Relaxed crystal structures

Y6CN2 (C2/m), relaxed in r2SCAN:
{"group": "C2/m", "cell": {"a": 13.475, "b": 3.558, "c": 8.576, "beta": 107.01}, "sites": [["Y", "4i", 0.0376, 0, 0.2994], ["Y", "4i", 0.2964, 0, 0.3713], ["Y", "4i", 0.3686, 0, 0.9626], ["C", "2a", 0, 0, 0], ["N", "4i", 0.3315, 0, 0.6621]]}
